Relaxed structures: P6/mmm TaB2(10-12) on Fm-3m CaO(100)

5 cells of TaB2(10-12) on 8 of CaO(100), with [4-2-2-3] along [011]; the film is strained by −1.6% and −3.5% in the plane and +1.2% along its normal. The learned potential PET-MAD placed the film on the substrate, for up to three pairs of terminations. DFT then relaxed up to 6 Å on each side of the interface, with the rest of the substrate held and the rest of the film rigid, and the same atoms of each slab alone.

The strained slab of P6/mmm TaB2(10-12) alone (80 B and 40 Ta atoms), relaxed in r2SCAN+rVV10:
120
Lattice="6.7783 0 0 0 13.5567 0 0 0 24" pbc="T T F"
Ta 0.527 0.567 6.747
Ta 1.883 3.278 6.747
Ta 3.239 5.99 6.747
Ta 4.594 8.701 6.747
Ta 5.95 11.412 6.747
B 2.732 1.159 6.818
B 4.087 3.871 6.818
B 5.443 6.582 6.817
B 0.02 9.293 6.818
B 1.376 12.005 6.818
B 3.943 2.248 7.03
B 5.299 4.959 7.03
B 6.655 7.671 7.03
B 1.232 10.382 7.03
B 2.588 13.093 7.03
Ta 4.567 0.241 8.022
Ta 5.923 2.953 8.022
Ta 0.5 5.664 8.022
Ta 1.856 8.375 8.022
Ta 3.212 11.087 8.022
B 1.224 1.914 8.475
B 2.58 4.625 8.475
B 3.936 7.336 8.475
B 5.291 10.048 8.475
B 6.647 12.759 8.475
B 6.653 0.893 8.928
B 1.23 3.605 8.928
B 2.586 6.316 8.928
B 3.941 9.027 8.928
B 5.297 11.739 8.928
Ta 3.274 2.582 9.421
Ta 4.63 5.293 9.421
Ta 5.986 8.004 9.421
Ta 0.563 10.716 9.421
Ta 1.919 13.427 9.421
B 5.331 1.555 9.873
B 6.687 4.267 9.873
B 1.264 6.978 9.873
B 2.62 9.689 9.873
B 3.975 12.401 9.873
B 3.998 0.527 10.335
B 5.354 3.238 10.335
B 6.71 5.95 10.335
B 1.287 8.661 10.335
B 2.643 11.372 10.335
Ta 0.634 2.211 10.814
Ta 1.989 4.922 10.814
Ta 3.345 7.633 10.814
Ta 4.701 10.345 10.814
Ta 6.056 13.056 10.814
B 2.687 1.182 11.283
B 4.043 3.893 11.283
B 5.399 6.604 11.283
B 6.754 9.316 11.283
B 1.332 12.027 11.283
B 1.364 0.148 11.775
B 2.72 2.86 11.775
B 4.076 5.571 11.775
B 5.431 8.283 11.775
B 0.009 10.994 11.775
Ta 4.769 1.835 12.255
Ta 6.125 4.547 12.255
Ta 0.702 7.258 12.255
Ta 2.058 9.969 12.255
Ta 3.413 12.681 12.255
B 0.061 0.799 12.714
B 1.417 3.511 12.714
B 2.772 6.222 12.714
B 4.128 8.933 12.714
B 5.484 11.645 12.714
B 0.087 2.482 13.179
B 1.443 5.193 13.179
B 2.798 7.904 13.179
B 4.154 10.616 13.179
B 5.51 13.327 13.179
Ta 2.138 1.456 13.683
Ta 3.493 4.168 13.683
Ta 4.849 6.879 13.683
Ta 6.205 9.59 13.683
Ta 0.782 12.301 13.683
B 4.198 0.425 14.125
B 5.554 3.136 14.125
B 0.131 5.848 14.125
B 1.487 8.559 14.125
B 2.843 11.271 14.125
B 4.204 2.118 14.595
B 5.559 4.829 14.595
B 0.137 7.54 14.595
B 1.492 10.252 14.595
B 2.848 12.963 14.595
Ta 6.296 1.071 15.034
Ta 0.873 3.782 15.034
Ta 2.229 6.493 15.034
Ta 3.585 9.205 15.034
Ta 4.94 11.916 15.034
B 1.544 0.057 15.686
B 2.9 2.769 15.686
B 4.255 5.48 15.686
B 5.611 8.191 15.686
B 0.189 10.903 15.686
B 1.587 1.73 16.169
B 2.943 4.442 16.169
B 4.298 7.153 16.169
B 5.654 9.864 16.169
B 0.231 12.576 16.169
Ta 3.695 0.677 16.399
Ta 5.05 3.388 16.399
Ta 6.406 6.099 16.399
Ta 0.983 8.811 16.399
Ta 2.339 11.522 16.399
B 0.255 2.396 17.018
B 1.611 5.108 17.018
B 2.966 7.819 17.018
B 4.322 10.53 17.018
B 5.678 13.242 17.018
B 5.661 1.389 17.268
B 0.238 4.1 17.268
B 1.594 6.811 17.268
B 2.95 9.523 17.268
B 4.305 12.234 17.268

The interface (80 B, 64 Ca, 64 O and 40 Ta atoms), relaxed in r2SCAN+rVV10:
248
Lattice="6.7783 0 0 0 13.5567 0 0 0 43.2" pbc="T T F"
Ca 1.696 1.692 6.724
Ca 5.085 1.692 6.724
Ca 1.696 5.081 6.724
Ca 5.085 5.081 6.724
Ca 1.696 8.47 6.724
Ca 5.085 8.47 6.724
Ca 1.696 11.859 6.724
Ca 5.085 11.859 6.724
O -0.001 3.386 6.755
O 3.389 3.386 6.755
O -0.001 6.775 6.755
O 3.389 6.775 6.755
O -0.001 10.165 6.755
O 3.389 10.165 6.755
O -0.001 13.554 6.755
O 3.389 13.554 6.755
Ca 0.001 -0.001 9.09
Ca 3.39 -0.001 9.09
O 1.694 1.694 9.1
O 5.083 1.694 9.1
Ca 0.001 3.388 9.09
Ca 3.39 3.388 9.09
O 1.694 5.084 9.1
O 5.083 5.084 9.1
Ca 0.001 6.777 9.09
Ca 3.39 6.777 9.09
O 1.694 8.473 9.1
O 5.083 8.473 9.1
Ca 0.001 10.166 9.09
Ca 3.39 10.166 9.09
O 1.694 11.862 9.1
O 5.083 11.862 9.1
O 0 0 11.482
O 3.389 0 11.482
Ca 1.695 1.695 11.482
Ca 5.084 1.695 11.482
O 0 3.389 11.482
O 3.389 3.389 11.482
Ca 1.695 5.084 11.482
Ca 5.084 5.084 11.482
O 0 6.778 11.482
O 3.389 6.778 11.482
Ca 1.695 8.473 11.482
Ca 5.084 8.473 11.482
O 0 10.167 11.482
O 3.389 10.167 11.482
Ca 1.695 11.862 11.482
Ca 5.084 11.862 11.482
Ca 0 0 13.878
Ca 3.389 0 13.878
O 1.695 1.695 13.878
O 5.084 1.695 13.878
Ca 0 3.389 13.878
Ca 3.389 3.389 13.878
O 1.695 5.084 13.878
O 5.084 5.084 13.878
Ca 0 6.778 13.878
Ca 3.389 6.778 13.878
O 1.695 8.473 13.878
O 5.084 8.473 13.878
Ca 0 10.167 13.878
Ca 3.389 10.167 13.878
O 1.695 11.862 13.878
O 5.084 11.862 13.878
O 0 0 16.275
O 3.389 0 16.275
Ca 1.695 1.695 16.275
Ca 5.084 1.695 16.275
O 0 3.389 16.275
O 3.389 3.389 16.275
Ca 1.695 5.084 16.275
Ca 5.084 5.084 16.275
O 0 6.778 16.275
O 3.389 6.778 16.275
Ca 1.695 8.473 16.275
Ca 5.084 8.473 16.275
O 0 10.167 16.275
O 3.389 10.167 16.275
Ca 1.695 11.862 16.275
Ca 5.084 11.862 16.275
Ca 0 0 18.671
Ca 3.389 0 18.671
O 1.695 1.695 18.671
O 5.084 1.695 18.671
Ca 0 3.389 18.671
Ca 3.389 3.389 18.671
O 1.695 5.084 18.671
O 5.084 5.084 18.671
Ca 0 6.778 18.671
Ca 3.389 6.778 18.671
O 1.695 8.473 18.671
O 5.084 8.473 18.671
Ca 0 10.167 18.671
Ca 3.389 10.167 18.671
O 1.695 11.862 18.671
O 5.084 11.862 18.671
Ca 5.075 1.692 21.028
O 0.005 3.404 21.032
O 3.387 3.398 21.045
Ca 5.079 5.061 21.04
Ca 1.691 8.469 20.976
O 3.392 13.531 21.044
O 6.776 13.54 21.043
Ca 1.703 1.697 21.05
Ca 1.701 5.072 21.074
O 0.027 6.819 21.108
O 3.361 6.824 21.105
Ca 5.092 8.476 21.106
O 0.028 10.116 21.121
O 3.37 10.128 21.092
Ca 1.689 11.865 21.061
Ca 5.095 11.873 21.06
O 1.694 1.699 23.346
O 5.086 1.685 23.259
O 5.062 5.089 23.303
O 1.68 11.829 23.318
Ca 6.768 0.021 23.426
Ca 6.777 3.361 23.409
O 1.714 5.102 23.364
O 5.049 8.485 23.439
O 5.129 11.83 23.377
Ca 3.359 0.03 23.461
Ca 3.425 3.345 23.505
Ca 3.456 6.688 23.481
Ca 6.689 6.684 23.517
Ca 3.455 10.264 23.453
Ca 6.754 10.247 23.586
O 1.677 8.403 24.15
B 1.877 8.261 25.538
B 4.562 0.18 26.029
B 5.915 2.858 26.039
B 0.489 5.556 26.029
B 3.199 11.025 26.043
B 4.55 1.861 26.262
B 5.905 4.55 26.252
B 0.483 7.198 26.336
B 1.883 10.026 26.324
B 3.21 12.733 26.279
Ta 3.856 8.976 26.846
Ta 6.557 0.867 26.927
Ta 1.131 3.55 26.916
Ta 2.49 6.256 26.903
Ta 5.204 11.71 26.86
B 3.235 2.515 27.143
B 4.597 5.218 27.143
B 5.946 7.925 27.12
B 0.506 10.65 27.07
B 1.873 13.367 27.138
B 1.925 1.475 27.644
B 3.276 4.188 27.626
B 4.636 6.893 27.6
B 5.972 9.61 27.588
B 0.562 12.321 27.62
Ta 1.23 8.6 28.138
Ta 3.947 0.461 28.286
Ta 5.298 3.179 28.286
Ta 6.654 5.89 28.289
Ta 2.581 11.302 28.255
B 3.314 7.558 28.634
B 4.675 10.258 28.646
B 0.614 2.134 28.696
B 1.969 4.845 28.683
B 6.033 12.968 28.672
B 1.969 6.543 29.14
B 3.318 9.246 29.122
B 4.674 11.952 29.133
B 6.032 1.112 29.154
B 0.613 3.827 29.157
Ta 5.372 8.225 29.639
Ta 6.726 10.926 29.642
Ta 1.309 0.082 29.658
Ta 2.666 2.8 29.666
Ta 4.019 5.515 29.655
B 4.727 1.766 30.129
B 6.079 4.477 30.134
B 0.662 7.195 30.103
B 2.009 9.896 30.089
B 3.37 12.61 30.121
B 3.389 0.739 30.601
B 4.745 3.453 30.606
B 6.101 6.167 30.598
B 0.676 8.875 30.563
B 2.029 11.581 30.593
Ta 0.024 2.424 31.037
Ta 1.379 5.141 31.038
Ta 2.737 7.849 31.032
Ta 4.085 10.548 31.021
Ta 5.447 13.265 31.036
B 2.077 1.396 31.536
B 3.432 4.107 31.536
B 4.788 6.818 31.536
B 6.144 9.53 31.536
B 0.721 12.241 31.536
B 0.759 0.36 32.005
B 2.115 3.072 32.005
B 3.47 5.783 32.005
B 4.826 8.495 32.005
B 6.181 11.206 32.005
Ta 4.171 2.043 32.499
Ta 5.527 4.754 32.499
Ta 0.104 7.466 32.499
Ta 1.46 10.177 32.499
Ta 2.815 12.888 32.499
B 6.236 1.01 32.942
B 0.813 3.722 32.942
B 2.168 6.433 32.942
B 3.524 9.145 32.942
B 4.88 11.856 32.942
B 6.254 2.697 33.409
B 0.831 5.408 33.409
B 2.187 8.119 33.409
B 3.542 10.831 33.409
B 4.898 13.542 33.409
Ta 1.536 1.666 33.879
Ta 2.891 4.377 33.879
Ta 4.247 7.088 33.879
Ta 5.603 9.8 33.879
Ta 0.18 12.511 33.879
B 3.584 0.642 34.372
B 4.94 3.353 34.372
B 6.295 6.064 34.372
B 0.873 8.776 34.372
B 2.228 11.487 34.372
B 3.585 2.337 34.844
B 4.94 5.048 34.844
B 6.296 7.76 34.844
B 0.873 10.471 34.844
B 2.229 13.182 34.844
Ta 5.689 1.286 35.245
Ta 0.266 3.997 35.245
Ta 1.622 6.708 35.245
Ta 2.977 9.42 35.245
Ta 4.333 12.131 35.245
B 0.878 0.3 36.062
B 2.234 3.011 36.062
B 3.59 5.723 36.062
B 4.945 8.434 36.062
B 6.301 11.145 36.062
B 0.936 1.966 36.222
B 2.292 4.677 36.222
B 3.647 7.389 36.222
B 5.003 10.1 36.222
B 6.359 12.811 36.222
Ta 3.025 0.921 36.574
Ta 4.381 3.632 36.574
Ta 5.737 6.344 36.574
Ta 0.314 9.055 36.574
Ta 1.669 11.767 36.574

The strained slab of P6/mmm TaB2(10-12) alone (80 B and 40 Ta atoms), relaxed in r2SCAN+rVV10:
120
Lattice="6.7783 0 0 0 13.5567 0 0 0 24" pbc="T T F"
B 4.595 0.125 6.692
B 5.951 2.837 6.692
B 0.528 5.548 6.692
B 1.884 8.259 6.692
B 3.24 10.971 6.692
B 4.59 1.824 6.949
B 5.946 4.535 6.949
B 0.523 7.246 6.949
B 1.879 9.958 6.949
B 3.235 12.669 6.949
Ta 6.59 0.823 7.573
Ta 1.167 3.535 7.573
Ta 2.523 6.246 7.573
Ta 3.879 8.957 7.573
Ta 5.234 11.669 7.573
B 3.269 2.482 7.828
B 4.625 5.194 7.828
B 5.98 7.905 7.828
B 0.557 10.617 7.829
B 1.913 13.328 7.828
B 1.956 1.445 8.311
B 3.311 4.157 8.311
B 4.667 6.868 8.311
B 6.022 9.579 8.311
B 0.6 12.291 8.311
Ta 3.973 0.436 8.953
Ta 5.329 3.147 8.953
Ta 6.685 5.859 8.953
Ta 1.262 8.57 8.953
Ta 2.618 11.281 8.953
B 0.643 2.102 9.357
B 1.999 4.813 9.357
B 3.354 7.525 9.357
B 4.71 10.236 9.357
B 6.066 12.947 9.357
B 6.065 1.086 9.826
B 0.642 3.797 9.826
B 1.998 6.509 9.826
B 3.354 9.22 9.826
B 4.709 11.931 9.826
Ta 1.339 0.06 10.341
Ta 2.694 2.772 10.341
Ta 4.05 5.483 10.341
Ta 5.406 8.194 10.341
Ta 6.761 10.906 10.341
B 4.76 1.738 10.808
B 6.116 4.45 10.808
B 0.693 7.161 10.808
B 2.049 9.873 10.808
B 3.405 12.584 10.808
B 3.423 0.713 11.284
B 4.779 3.424 11.284
B 6.135 6.136 11.284
B 0.712 8.847 11.284
B 2.067 11.558 11.284
Ta 0.06 2.395 11.725
Ta 1.416 5.107 11.725
Ta 2.771 7.818 11.725
Ta 4.127 10.529 11.725
Ta 5.483 13.241 11.725
B 2.113 1.368 12.227
B 3.468 4.08 12.227
B 4.824 6.791 12.227
B 6.18 9.502 12.227
B 0.757 12.214 12.227
B 0.795 0.333 12.697
B 2.15 3.044 12.697
B 3.506 5.756 12.697
B 4.862 8.467 12.697
B 6.217 11.178 12.697
Ta 4.207 2.015 13.191
Ta 5.563 4.727 13.191
Ta 0.14 7.438 13.191
Ta 1.496 10.149 13.191
Ta 2.851 12.861 13.191
B 6.271 0.983 13.634
B 0.849 3.694 13.634
B 2.204 6.406 13.634
B 3.56 9.117 13.634
B 4.916 11.828 13.634
B 6.29 2.669 14.101
B 0.867 5.381 14.101
B 2.223 8.092 14.101
B 3.578 10.803 14.101
B 4.934 13.515 14.101
Ta 1.572 1.638 14.57
Ta 2.927 4.349 14.57
Ta 4.283 7.061 14.57
Ta 5.639 9.772 14.57
Ta 0.216 12.483 14.57
B 3.62 0.614 15.063
B 4.976 3.326 15.063
B 6.331 6.037 15.063
B 0.909 8.748 15.063
B 2.264 11.46 15.063
B 3.621 2.309 15.536
B 4.976 5.021 15.536
B 6.332 7.732 15.536
B 0.909 10.444 15.536
B 2.265 13.155 15.536
Ta 5.724 1.258 15.937
Ta 0.302 3.969 15.937
Ta 1.657 6.681 15.937
Ta 3.013 9.392 15.937
Ta 4.369 12.104 15.937
B 0.914 0.272 16.754
B 2.27 2.984 16.754
B 3.626 5.695 16.754
B 4.981 8.406 16.754
B 6.337 11.118 16.754
B 0.972 1.938 16.914
B 2.328 4.65 16.914
B 3.683 7.361 16.914
B 5.039 10.072 16.914
B 6.395 12.784 16.914
Ta 3.061 0.894 17.265
Ta 4.417 3.605 17.265
Ta 5.772 6.316 17.265
Ta 0.35 9.028 17.265
Ta 1.705 11.739 17.265
